Relaxed structures from a DFT study of P on Si's site at the Si core of the basal 30° Shockley partial in SiC (P63mc)

They can include metastable forms and reference structures, such as a clean host or a free molecule. Learned potentials proposed many of the starting structures, and made any amorphous part.

The defect in the dipole's cell (C448PSi447, charge +1), relaxed in r2SCAN:
896
Lattice="19.1785 -20.1684 -0.681 18.2296 20.1684 0.7312 0 0 12.3107" pbc="T T T"
Si 11.869 0.265 0.047
Si 20.818 -2.199 0.133
C 15.397 -0.33 0.087
C 17.269 -17.957 0.192
Si 20.835 -17.332 0.196
C 20.887 -15.442 0.249
C 20.898 -5.352 0.242
Si 19.105 -4.729 0.229
C 19.054 -2.833 0.158
C 24.443 -2.784 0.185
Si 15.492 -2.219 0.193
Si 26.223 -2.15 0.207
C 15.552 -15.435 0.286
Si 19.114 -14.808 0.26
C 19.14 -12.913 0.291
C 24.501 -12.926 0.314
Si 15.586 -12.287 0.325
Si 20.926 -12.289 0.292
C 15.592 -10.404 0.325
C 20.932 -10.397 0.303
Si 17.369 -9.772 0.302
Si 22.714 -9.763 0.324
C 17.362 -7.879 0.285
C 22.707 -7.859 0.317
Si 15.582 -7.261 0.299
Si 20.918 -7.244 0.284
C 15.563 -5.376 0.272
Si 13.782 -4.756 0.312
Si 24.477 -4.694 0.278
C 13.743 -2.863 0.276
Si 10.25 -2.318 0.337
C 13.805 -12.904 0.365
C 10.257 -10.393 0.427
C 26.288 -10.402 0.384
Si 12.037 -9.774 0.376
C 12.033 -7.893 0.357
Si 10.253 -7.285 0.418
Si 26.285 -7.215 0.392
C 10.249 -5.414 0.422
C 26.282 -5.298 0.358
Si 28.071 -9.77 0.451
C 28.067 -7.855 0.477
Si 8.479 -4.784 0.496
Si 29.897 -4.702 0.542
C 8.486 -2.906 0.536
C 31.673 -5.349 0.596
C 29.938 -2.795 0.599
Si 8.667 0.248 0.592
C 3.219 -2.845 0.666
Si 4.998 -2.221 0.651
Si 31.756 -2.196 0.688
C 5.073 -0.327 0.749
C 31.875 -0.298 0.835
Si 3.325 0.313 0.777
Si 35.422 0.321 0.838
Si 30.159 0.357 0.928
C 3.424 2.203 0.874
Si 7.05 2.788 0.938
C 8.848 2.115 0.989
C 30.206 2.246 1.029
Si 33.743 2.847 0.962
C 7.09 4.686 0.996
Si 5.303 5.338 0.965
Si 7.112 7.86 1.041
Si 10.698 5.296 1.122
Si 32.02 5.377 1.07
C 10.69 7.212 1.124
Si 28.497 2.982 1.156
C 28.488 4.823 1.161
Si 26.708 5.423 1.242
C 26.708 7.295 1.232
Si 12.473 7.852 1.206
Si 28.487 7.906 1.172
C 12.465 9.754 1.216
Si 24.926 10.4 1.228
C 24.929 12.28 1.223
Si 12.473 12.921 1.248
C 24.992 2.255 1.318
C 12.498 4.684 1.258
C 23.182 4.753 1.322
Si 16.077 5.35 1.328
Si 21.401 5.375 1.342
C 16.053 7.246 1.284
C 21.384 7.265 1.309
Si 17.828 7.876 1.304
Si 23.153 7.897 1.284
C 17.818 9.765 1.292
C 23.15 9.775 1.266
Si 14.249 10.389 1.262
Si 19.597 10.399 1.292
C 14.253 12.291 1.282
C 19.604 12.292 1.3
Si 17.828 12.915 1.308
Si 23.159 12.909 1.27
C 17.853 14.805 1.339
C 23.174 14.791 1.301
Si 16.082 15.437 1.339
Si 21.41 15.431 1.337
Si 25.058 0.367 1.448
C 14.342 2.189 1.422
C 19.707 2.216 1.427
Si 12.524 2.786 1.354
Si 17.916 2.838 1.426
Si 23.212 2.87 1.373
C 17.866 4.726 1.358
C 16.131 17.334 1.4
Si 17.923 17.963 1.417
C 23.348 -0.298 1.522
Si 19.806 0.321 1.534
C 18.001 19.859 1.495
C 18.061 -0.322 1.574
Si 14.452 0.298 1.6
C 19.93 -17.959 1.721
Si 18.168 -17.328 1.74
C 16.395 -2.846 1.732
C 21.734 -2.821 1.694
Si 18.15 -2.21 1.686
Si 23.501 -2.184 1.691
C 12.664 -0.352 1.694
C 18.215 -15.44 1.794
Si 16.448 -14.804 1.825
Si 21.793 -14.815 1.798
C 21.818 -12.916 1.829
Si 18.252 -12.289 1.835
C 18.26 -10.402 1.84
Si 20.039 -9.768 1.838
C 14.694 -7.881 1.847
C 20.031 -7.871 1.824
Si 18.247 -7.253 1.816
C 18.226 -5.365 1.78
C 23.584 -5.329 1.817
Si 16.441 -4.739 1.793
Si 21.782 -4.718 1.775
C 27.211 -2.723 1.817
Si 12.829 -2.234 1.808
C 16.47 -12.913 1.855
Si 12.925 -12.274 1.914
Si 23.606 -12.294 1.851
C 12.927 -10.399 1.907
C 23.61 -10.395 1.869
Si 14.703 -9.771 1.867
Si 25.393 -9.761 1.914
C 25.388 -7.847 1.92
Si 12.913 -7.266 1.884
Si 23.598 -7.23 1.86
C 12.894 -5.38 1.867
Si 11.114 -4.758 1.944
Si 27.194 -4.663 1.904
Si 9.364 -9.774 1.975
C 9.362 -7.9 1.962
Si 7.589 -7.276 2.022
Si 28.967 -7.227 2.034
C 7.598 -5.401 2.045
C 11.068 -2.832 1.951
C 28.978 -5.316 2.05
Si 5.838 -4.75 2.105
Si 7.665 -2.259 2.117
Si 29.054 -2.168 2.144
Si 32.583 -4.725 2.16
C 5.876 -2.856 2.164
C 32.631 -2.825 2.227
Si 2.348 -2.208 2.216
C 7.826 -0.367 2.196
Si 34.433 -2.203 2.266
C 2.418 -0.314 2.294
Si 0.667 0.319 2.317
Si 6.025 0.287 2.277
C 29.262 -0.289 2.446
C 34.518 -0.307 2.365
Si 32.766 0.33 2.405
Si 27.641 0.546 2.381
C 6.125 2.175 2.445
Si 4.344 2.82 2.43
C 32.846 2.219 2.497
C 4.394 4.713 2.488
Si 9.781 2.727 2.62
Si 31.101 2.867 2.572
C 9.791 4.646 2.626
C 31.125 4.751 2.615
Si 8.001 5.309 2.559
C 8.008 7.222 2.585
C 27.616 2.356 2.692
Si 29.372 5.42 2.696
C 29.375 7.293 2.703
Si 9.793 7.849 2.653
C 9.787 9.756 2.679
Si 11.57 10.391 2.746
Si 25.844 2.924 2.827
C 25.828 4.79 2.798
Si 13.395 5.329 2.799
Si 24.051 5.399 2.846
C 13.376 7.231 2.76
C 24.044 7.281 2.821
Si 15.154 7.866 2.811
Si 20.493 7.886 2.846
Si 25.817 7.905 2.778
C 15.144 9.759 2.807
C 20.486 9.77 2.83
C 25.816 9.776 2.759
Si 16.926 10.394 2.829
Si 22.262 10.403 2.809
C 11.57 12.301 2.772
C 16.932 12.291 2.842
C 22.268 12.29 2.811
Si 15.154 12.914 2.831
Si 20.496 12.915 2.839
C 11.607 2.136 2.896
C 22.356 2.23 2.93
Si 15.239 2.824 2.95
C 15.192 4.713 2.867
C 20.528 4.736 2.893
Si 18.744 5.362 2.89
C 18.722 7.255 2.85
C 15.178 14.808 2.862
C 20.517 14.801 2.87
Si 18.75 15.435 2.888
C 18.794 17.33 2.946
C 26.064 -0.245 2.976
Si 22.443 0.337 3.047
C 17.039 2.206 2.975
Si 20.573 2.849 2.952
C 15.405 -0.334 3.131
C 20.702 -0.312 3.091
Si 17.15 0.311 3.088
C 19.052 -2.834 3.238
Si 20.814 -2.2 3.213
C 17.269 -17.957 3.27
Si 20.836 -17.333 3.272
C 20.887 -15.442 3.327
Si 19.114 -14.809 3.338
C 15.563 -5.376 3.346
C 20.897 -5.353 3.32
Si 19.104 -4.729 3.308
C 13.744 -2.867 3.333
C 24.452 -2.785 3.261
Si 15.492 -2.223 3.258
Si 26.238 -2.128 3.283
Si 11.792 0.255 3.295
C 15.552 -15.435 3.363
C 13.806 -12.904 3.442
C 19.14 -12.914 3.369
C 24.499 -12.923 3.392
Si 15.586 -12.287 3.402
Si 20.926 -12.29 3.369
C 15.592 -10.404 3.4
C 20.932 -10.398 3.38
Si 17.369 -9.772 3.379
Si 22.714 -9.764 3.401
C 12.033 -7.894 3.434
C 17.362 -7.879 3.361
C 22.706 -7.861 3.394
Si 15.583 -7.261 3.376
Si 20.918 -7.245 3.362
C 26.284 -5.299 3.434
Si 13.783 -4.758 3.384
Si 24.48 -4.692 3.356
C 10.257 -10.391 3.505
C 26.288 -10.402 3.462
Si 12.037 -9.774 3.452
Si 28.071 -9.77 3.528
Si 10.253 -7.287 3.486
Si 26.286 -7.215 3.469
C 10.248 -5.417 3.492
C 28.068 -7.855 3.554
Si 8.476 -4.79 3.585
Si 29.896 -4.703 3.626
C 8.474 -2.917 3.646
Si 10.229 -2.316 3.598
C 31.673 -5.35 3.675
C 3.219 -2.844 3.738
C 29.936 -2.802 3.692
Si 5 -2.221 3.72
Si 31.751 -2.19 3.774
C 5.082 -0.326 3.792
Si 3.328 0.312 3.835
Si 8.594 0.263 3.841
C 31.856 -0.294 3.931
Si 35.423 0.321 3.916
C 3.427 2.202 3.949
Si 30.106 0.354 4.01
Si 7.036 2.803 4.023
Si 33.743 2.847 4.041
Si 5.3 5.343 4.043
C 8.812 2.139 4.086
C 30.204 2.24 4.108
C 7.082 4.696 4.075
Si 32.021 5.377 4.149
Si 7.111 7.86 4.118
C 10.218 -0.507 4.16
Si 28.477 2.927 4.229
C 28.483 4.797 4.241
Si 10.7 5.297 4.197
C 10.691 7.212 4.2
C 12.504 4.688 4.33
Si 26.71 5.418 4.32
C 26.709 7.293 4.309
Si 12.473 7.852 4.283
Si 28.486 7.908 4.251
C 12.465 9.754 4.294
C 23.15 9.776 4.343
Si 14.249 10.389 4.339
Si 24.926 10.401 4.305
C 24.93 12.281 4.3
Si 12.473 12.921 4.326
Si 23.159 12.91 4.345
C 24.999 2.262 4.387
Si 12.537 2.796 4.425
Si 23.22 2.869 4.446
C 17.865 4.725 4.437
C 23.182 4.754 4.399
Si 16.075 5.348 4.406
Si 21.402 5.375 4.42
C 16.052 7.245 4.362
C 21.384 7.265 4.387
Si 17.827 7.876 4.382
Si 23.153 7.899 4.362
C 17.818 9.765 4.37
Si 19.597 10.399 4.37
C 14.253 12.291 4.36
C 19.604 12.292 4.378
Si 17.828 12.915 4.386
C 17.853 14.805 4.418
C 23.174 14.792 4.374
Si 16.082 15.437 4.417
Si 21.41 15.432 4.412
Si 25.11 0.373 4.496
C 14.358 2.191 4.494
C 19.705 2.215 4.506
Si 17.914 2.836 4.505
C 16.132 17.333 4.478
Si 17.923 17.963 4.495
C 23.367 -0.289 4.582
Si 19.797 0.32 4.614
C 18.001 19.859 4.574
C 18.043 -0.32 4.655
Si 14.538 0.297 4.662
C 19.932 -17.96 4.798
Si 18.168 -17.33 4.818
C 16.384 -2.843 4.811
C 21.736 -2.82 4.769
Si 18.143 -2.21 4.764
Si 23.505 -2.176 4.762
C 12.848 -0.367 4.751
C 18.215 -15.44 4.872
Si 16.447 -14.805 4.903
Si 21.79 -14.811 4.876
C 16.469 -12.913 4.933
C 21.817 -12.913 4.907
Si 18.252 -12.29 4.913
Si 23.606 -12.294 4.929
C 18.259 -10.402 4.918
C 23.61 -10.395 4.947
Si 14.707 -9.777 4.945
Si 20.038 -9.768 4.916
C 14.705 -7.894 4.925
C 20.03 -7.871 4.902
Si 18.245 -7.253 4.894
Si 23.598 -7.232 4.937
C 12.928 -5.419 4.945
C 18.223 -5.364 4.858
C 23.584 -5.334 4.893
Si 16.436 -4.738 4.871
Si 21.784 -4.718 4.851
C 27.198 -2.731 4.895
Si 12.874 -2.261 4.881
Si 12.924 -12.274 4.991
C 12.928 -10.398 4.984
Si 25.394 -9.761 4.991
C 9.365 -7.892 5.041
C 25.389 -7.847 4.997
Si 12.93 -7.286 4.961
Si 11.154 -4.838 5.018
Si 27.19 -4.663 4.982
C 11.168 -3.009 5.02
Si 9.366 -9.771 5.054
Si 7.588 -7.277 5.101
Si 28.966 -7.228 5.112
C 7.59 -5.406 5.126
C 28.974 -5.321 5.129
Si 5.829 -4.756 5.184
Si 32.585 -4.726 5.237
C 5.843 -2.87 5.243
Si 7.602 -2.251 5.199
Si 29.023 -2.151 5.223
C 32.635 -2.828 5.303
Si 2.355 -2.209 5.294
Si 34.435 -2.202 5.343
C 7.614 -0.357 5.296
C 2.436 -0.313 5.37
C 34.524 -0.307 5.44
Si 0.674 0.317 5.394
Si 5.929 0.303 5.369
C 29.16 -0.263 5.513
Si 32.774 0.33 5.472
C 6.101 2.189 5.525
Si 4.333 2.832 5.51
C 32.846 2.219 5.574
Si 31.098 2.865 5.642
C 4.388 4.721 5.566
Si 8.003 5.31 5.636
Si 9.8 2.74 5.687
C 9.797 4.653 5.702
C 31.125 4.75 5.691
C 8.008 7.223 5.663
Si 9.793 7.848 5.731
C 27.59 2.371 5.774
Si 29.371 5.42 5.763
C 13.374 7.229 5.839
C 29.376 7.293 5.777
C 9.787 9.756 5.757
C 25.816 9.779 5.836
Si 11.57 10.391 5.823
C 11.57 12.3 5.85
C 10.245 -0.515 5.9
Si 25.836 2.932 5.898
C 15.19 4.713 5.948
C 25.821 4.797 5.877
Si 13.393 5.325 5.88
Si 24.049 5.403 5.922
C 18.722 7.255 5.928
C 24.042 7.284 5.898
Si 15.154 7.865 5.889
Si 20.493 7.886 5.924
Si 25.816 7.906 5.854
C 15.144 9.759 5.884
C 20.487 9.771 5.908
Si 16.926 10.394 5.907
Si 22.262 10.404 5.887
C 16.932 12.291 5.92
C 22.269 12.292 5.889
Si 15.154 12.914 5.908
Si 20.496 12.916 5.917
C 15.179 14.807 5.94
C 20.518 14.803 5.948
C 25.949 -0.286 6.039
C 11.638 2.154 5.956
C 22.361 2.229 6.006
Si 15.235 2.823 6.031
Si 20.577 2.848 6.029
C 20.529 4.735 5.97
Si 18.745 5.361 5.967
Si 18.751 15.436 5.966
C 18.797 17.331 6.024
Si 22.456 0.336 6.112
Si 27.589 0.553 6.136
C 17.037 2.206 6.057
C 15.397 -0.33 6.243
C 20.71 -0.312 6.164
Si 11.869 0.265 6.202
Si 17.146 0.311 6.186
C 17.267 -17.958 6.348
C 19.053 -2.834 6.313
C 24.433 -2.8 6.339
Si 15.492 -2.219 6.349
Si 20.817 -2.2 6.288
Si 26.207 -2.141 6.349
Si 20.835 -17.332 6.351
C 15.55 -15.436 6.442
C 20.886 -15.442 6.405
Si 19.114 -14.809 6.416
C 19.14 -12.913 6.446
Si 20.926 -12.29 6.447
C 17.362 -7.879 6.44
Si 20.918 -7.245 6.439
C 15.563 -5.376 6.427
C 20.898 -5.353 6.397
Si 19.105 -4.729 6.384
Si 24.473 -4.699 6.433
C 13.743 -2.863 6.431
C 13.804 -12.906 6.521
C 24.501 -12.926 6.47
Si 15.585 -12.288 6.481
C 15.592 -10.405 6.481
C 20.932 -10.397 6.458
C 26.288 -10.402 6.54
Si 12.037 -9.775 6.532
Si 17.369 -9.772 6.458
Si 22.714 -9.763 6.479
C 12.033 -7.894 6.512
C 22.706 -7.86 6.472
Si 15.582 -7.261 6.454
Si 26.285 -7.214 6.547
C 26.281 -5.299 6.513
Si 13.782 -4.756 6.467
Si 10.25 -2.318 6.493
C 10.257 -10.394 6.583
Si 28.071 -9.769 6.606
C 28.067 -7.854 6.632
Si 10.253 -7.285 6.573
C 10.249 -5.414 6.577
Si 8.479 -4.784 6.651
Si 29.896 -4.701 6.699
C 8.486 -2.906 6.691
Si 8.667 0.248 6.747
C 31.673 -5.35 6.752
C 3.219 -2.845 6.821
C 29.939 -2.801 6.759
Si 4.998 -2.221 6.806
Si 31.754 -2.193 6.845
C 5.072 -0.327 6.904
Si 3.324 0.313 6.933
C 31.876 -0.298 6.993
Si 35.418 0.321 6.995
C 3.424 2.203 7.029
Si 30.142 0.344 7.065
C 8.848 2.115 7.145
Si 7.05 2.787 7.094
Si 33.74 2.845 7.118
Si 5.303 5.338 7.12
C 30.2 2.241 7.181
C 7.09 4.686 7.152
Si 32.017 5.375 7.226
Si 7.112 7.86 7.196
Si 28.48 2.972 7.294
C 28.488 4.824 7.319
Si 10.698 5.296 7.278
C 10.69 7.212 7.279
Si 28.487 7.903 7.329
C 12.498 4.684 7.414
Si 26.708 5.423 7.394
C 16.053 7.246 7.439
C 26.707 7.296 7.387
Si 12.473 7.852 7.361
Si 23.153 7.898 7.44
C 12.465 9.754 7.371
C 17.819 9.765 7.448
C 23.15 9.776 7.421
Si 14.249 10.389 7.417
Si 19.597 10.399 7.448
Si 24.926 10.4 7.383
C 14.253 12.291 7.437
C 24.929 12.28 7.379
Si 12.473 12.921 7.403
Si 23.159 12.909 7.425
C 24.999 2.252 7.468
Si 12.524 2.786 7.509
Si 23.221 2.867 7.525
C 17.867 4.726 7.514
C 23.182 4.752 7.477
Si 16.077 5.35 7.483
Si 21.402 5.374 7.498
C 21.384 7.264 7.465
Si 17.828 7.876 7.46
C 19.604 12.292 7.455
Si 17.828 12.915 7.464
C 17.852 14.805 7.495
C 23.174 14.791 7.456
Si 16.082 15.437 7.494
Si 21.41 15.431 7.493
Si 25.07 0.353 7.584
C 14.342 2.189 7.578
C 19.709 2.215 7.583
Si 17.918 2.837 7.582
C 16.13 17.334 7.556
Si 17.922 17.963 7.573
C 18.063 -0.322 7.731
C 23.344 -0.298 7.68
Si 19.809 0.321 7.69
C 17.998 19.859 7.652
C 21.731 -2.823 7.849
Si 18.151 -2.21 7.841
Si 23.499 -2.184 7.842
C 12.664 -0.352 7.85
Si 14.453 0.298 7.756
C 19.93 -17.959 7.876
Si 18.167 -17.328 7.895
C 18.214 -15.44 7.949
C 18.226 -5.365 7.936
Si 16.441 -4.739 7.948
Si 21.781 -4.719 7.93
C 16.396 -2.846 7.888
Si 16.447 -14.805 7.98
Si 21.793 -14.815 7.953
C 16.47 -12.914 8.01
C 21.818 -12.915 7.984
Si 18.252 -12.29 7.99
Si 23.606 -12.294 8.006
C 18.26 -10.402 7.995
C 23.61 -10.395 8.024
Si 14.702 -9.772 8.023
Si 20.039 -9.768 7.994
C 14.694 -7.882 8.002
C 20.031 -7.871 7.98
Si 12.913 -7.266 8.039
Si 18.247 -7.253 7.972
Si 23.597 -7.232 8.016
C 12.894 -5.38 8.023
C 23.582 -5.334 7.974
C 27.206 -2.721 7.969
Si 12.829 -2.234 7.963
Si 12.923 -12.276 8.07
C 12.926 -10.4 8.062
Si 9.364 -9.774 8.13
Si 25.394 -9.761 8.069
C 9.362 -7.9 8.118
C 25.388 -7.847 8.075
Si 11.114 -4.758 8.099
Si 27.191 -4.658 8.057
C 11.068 -2.832 8.106
Si 7.589 -7.276 8.178
Si 28.966 -7.226 8.189
C 7.598 -5.401 8.201
C 28.976 -5.316 8.207
Si 5.838 -4.75 8.261
Si 32.582 -4.724 8.315
C 5.876 -2.856 8.319
Si 7.665 -2.259 8.273
Si 29.048 -2.162 8.297
C 32.628 -2.824 8.385
Si 2.348 -2.208 8.371
Si 34.431 -2.202 8.423
C 7.826 -0.367 8.351
C 2.418 -0.313 8.449
Si 6.025 0.287 8.433
C 34.513 -0.307 8.525
Si 0.666 0.319 8.472
Si 27.63 0.548 8.493
C 29.266 -0.293 8.611
Si 32.756 0.329 8.56
C 6.125 2.175 8.6
Si 4.344 2.82 8.585
C 4.394 4.714 8.643
C 32.842 2.217 8.654
Si 31.094 2.862 8.72
Si 8.001 5.309 8.715
C 8.008 7.222 8.74
Si 9.781 2.727 8.775
C 9.791 4.646 8.781
C 31.122 4.747 8.772
Si 9.793 7.849 8.808
C 9.787 9.756 8.835
C 27.616 2.364 8.858
Si 29.368 5.413 8.851
C 13.376 7.231 8.916
C 29.374 7.289 8.862
Si 25.817 7.904 8.932
C 25.816 9.776 8.915
Si 11.57 10.391 8.901
C 11.57 12.301 8.927
Si 25.85 2.923 8.974
C 15.192 4.713 9.023
C 20.529 4.736 9.049
C 25.827 4.791 8.952
Si 13.395 5.329 8.955
Si 18.745 5.361 9.045
Si 24.052 5.399 8.999
C 18.722 7.255 9.006
C 24.043 7.281 8.976
Si 15.154 7.866 8.966
Si 20.493 7.885 9.001
C 15.144 9.759 8.962
C 20.486 9.77 8.985
Si 16.926 10.394 8.984
Si 22.262 10.403 8.965
C 16.932 12.291 8.998
C 22.268 12.29 8.967
Si 15.153 12.914 8.986
Si 20.496 12.915 8.995
C 15.177 14.808 9.018
C 20.517 14.801 9.026
Si 18.75 15.435 9.043
C 26.055 -0.249 9.14
C 11.607 2.136 9.052
C 17.039 2.206 9.13
C 22.36 2.229 9.085
Si 15.239 2.824 9.105
Si 20.576 2.848 9.107
C 18.794 17.33 9.101
Si 17.151 0.311 9.244
Si 22.45 0.336 9.201
C 15.406 -0.335 9.287
C 20.707 -0.311 9.251
C 17.268 -17.957 9.425
Si 20.837 -17.333 9.427
C 19.053 -2.833 9.395
C 24.449 -2.787 9.415
Si 15.492 -2.223 9.414
Si 20.815 -2.2 9.368
Si 26.231 -2.121 9.428
C 15.552 -15.435 9.519
C 20.887 -15.442 9.482
Si 19.114 -14.809 9.493
C 19.141 -12.913 9.524
C 24.499 -12.923 9.547
Si 20.926 -12.29 9.524
C 20.932 -10.397 9.536
Si 17.369 -9.772 9.535
C 17.362 -7.879 9.516
Si 15.582 -7.261 9.531
Si 20.918 -7.245 9.518
C 15.564 -5.376 9.502
C 20.897 -5.353 9.477
Si 13.783 -4.758 9.539
Si 19.104 -4.729 9.464
Si 24.478 -4.692 9.509
C 13.744 -2.867 9.488
Si 11.792 0.255 9.45
C 13.806 -12.905 9.598
Si 15.586 -12.288 9.557
C 15.592 -10.404 9.555
C 26.288 -10.402 9.617
Si 12.037 -9.774 9.607
Si 22.714 -9.763 9.557
C 12.033 -7.894 9.589
C 22.706 -7.86 9.551
Si 10.253 -7.287 9.641
Si 26.285 -7.214 9.623
C 10.248 -5.417 9.647
C 26.283 -5.298 9.589
C 10.256 -10.392 9.661
Si 28.071 -9.77 9.683
C 28.067 -7.854 9.709
Si 8.476 -4.79 9.74
C 31.671 -5.348 9.83
Si 29.893 -4.701 9.782
C 8.474 -2.917 9.802
Si 10.229 -2.316 9.753
C 3.22 -2.844 9.893
C 29.93 -2.795 9.853
Si 5 -2.221 9.875
Si 31.747 -2.19 9.932
C 5.082 -0.326 9.948
Si 3.329 0.312 9.99
Si 8.594 0.263 9.997
C 31.842 -0.294 10.1
Si 35.423 0.321 10.071
C 3.427 2.202 10.104
Si 30.091 0.36 10.153
C 8.812 2.139 10.241
Si 7.036 2.803 10.179
Si 33.742 2.847 10.194
C 7.082 4.696 10.231
Si 5.3 5.343 10.198
C 10.218 -0.507 10.315
C 30.202 2.238 10.269
Si 32.02 5.376 10.302
Si 7.111 7.86 10.274
Si 28.477 2.916 10.374
C 28.479 4.786 10.41
Si 10.7 5.297 10.352
C 10.691 7.212 10.355
Si 12.473 7.852 10.438
Si 28.486 7.907 10.406
C 12.465 9.754 10.449
C 25.003 2.265 10.543
C 12.504 4.688 10.485
Si 26.709 5.414 10.473
C 16.052 7.245 10.517
C 21.385 7.265 10.543
C 26.709 7.29 10.465
Si 17.827 7.876 10.537
Si 23.154 7.897 10.517
C 17.818 9.765 10.525
C 23.15 9.775 10.499
Si 14.249 10.389 10.495
Si 19.597 10.399 10.526
Si 24.926 10.401 10.46
C 14.253 12.292 10.515
C 19.604 12.292 10.533
C 24.929 12.281 10.455
Si 12.472 12.922 10.481
Si 17.828 12.915 10.542
Si 23.159 12.91 10.501
C 23.174 14.792 10.529
Si 25.118 0.381 10.633
C 14.358 2.191 10.65
Si 12.537 2.796 10.581
Si 23.22 2.869 10.6
C 17.865 4.725 10.592
C 23.184 4.753 10.554
Si 16.075 5.348 10.561
Si 21.403 5.375 10.575
C 17.853 14.805 10.573
Si 16.082 15.437 10.572
Si 21.41 15.432 10.568
C 16.132 17.333 10.633
C 23.381 -0.288 10.749
C 19.705 2.215 10.661
Si 17.914 2.836 10.66
Si 17.923 17.963 10.65
C 18 19.859 10.73
C 18.044 -0.32 10.811
Si 14.537 0.297 10.818
Si 19.797 0.32 10.769
C 21.739 -2.818 10.926
Si 18.143 -2.209 10.919
Si 23.508 -2.175 10.914
C 12.848 -0.367 10.906
C 19.933 -17.96 10.953
Si 18.169 -17.329 10.972
C 18.215 -15.44 11.027
Si 21.79 -14.811 11.031
Si 18.245 -7.253 11.05
C 18.223 -5.364 11.014
Si 16.436 -4.738 11.026
Si 21.784 -4.716 11.007
C 16.385 -2.843 10.966
Si 12.874 -2.261 11.037
Si 16.448 -14.804 11.058
C 16.47 -12.912 11.088
C 21.817 -12.913 11.062
Si 12.925 -12.274 11.146
Si 18.252 -12.289 11.068
Si 23.606 -12.294 11.085
C 12.928 -10.398 11.14
C 18.259 -10.401 11.073
C 23.61 -10.395 11.103
Si 14.707 -9.777 11.1
Si 20.038 -9.768 11.072
Si 25.394 -9.761 11.147
C 14.705 -7.894 11.08
C 20.03 -7.871 11.058
Si 12.93 -7.286 11.116
Si 23.598 -7.23 11.093
C 12.928 -5.419 11.1
C 23.585 -5.33 11.05
Si 27.188 -4.665 11.136
C 27.193 -2.728 11.052
Si 9.366 -9.77 11.209
C 9.365 -7.892 11.196
C 25.389 -7.846 11.153
Si 11.154 -4.838 11.173
C 11.168 -3.009 11.176
Si 7.588 -7.277 11.257
Si 28.966 -7.229 11.267
C 7.59 -5.406 11.281
C 28.973 -5.32 11.285
Si 5.829 -4.756 11.339
Si 32.585 -4.726 11.392
C 5.843 -2.87 11.398
Si 7.602 -2.251 11.354
Si 2.355 -2.209 11.449
Si 29.007 -2.162 11.381
C 32.636 -2.828 11.458
Si 34.436 -2.202 11.498
C 7.614 -0.357 11.451
C 2.437 -0.313 11.525
Si 0.675 0.318 11.549
Si 5.929 0.303 11.524
C 34.523 -0.307 11.596
Si 32.775 0.333 11.627
C 29.104 -0.236 11.703
C 6.101 2.189 11.68
C 32.848 2.22 11.729
Si 4.333 2.832 11.665
C 4.388 4.721 11.721
Si 9.8 2.74 11.842
Si 31.103 2.868 11.796
C 31.126 4.751 11.847
Si 8.003 5.31 11.792
C 8.008 7.223 11.818
C 9.797 4.653 11.858
Si 29.374 5.421 11.918
C 29.376 7.293 11.933
Si 9.793 7.848 11.886
C 9.787 9.756 11.912
C 27.589 2.317 11.954
C 25.829 4.786 12.034
Si 13.393 5.325 12.036
C 13.374 7.229 11.994
Si 15.154 7.865 12.044
Si 25.818 7.906 12.009
C 15.144 9.759 12.04
C 25.817 9.778 11.991
Si 11.57 10.391 11.979
Si 22.262 10.403 12.043
C 11.569 12.301 12.005
C 22.269 12.292 12.044
C 10.245 -0.515 12.055
C 11.638 2.154 12.111
Si 25.82 2.925 12.061
C 15.19 4.713 12.103
C 20.529 4.736 12.126
Si 18.745 5.362 12.122
Si 24.05 5.399 12.078
C 18.722 7.255 12.083
C 24.045 7.28 12.054
Si 20.493 7.886 12.079
C 20.487 9.771 12.063
Si 16.926 10.394 12.062
C 16.932 12.291 12.075
Si 15.154 12.914 12.064
Si 20.496 12.916 12.072
C 15.179 14.807 12.095
C 20.518 14.802 12.103
Si 18.751 15.436 12.121
C 26.002 -0.249 12.204
C 17.036 2.206 12.212
C 22.361 2.231 12.161
Si 15.235 2.823 12.186
Si 20.575 2.849 12.184
C 18.798 17.331 12.179
C 20.712 -0.311 12.32
Si 17.145 0.311 12.341
Si 22.456 0.339 12.267
P 27.593 0.56 12.335
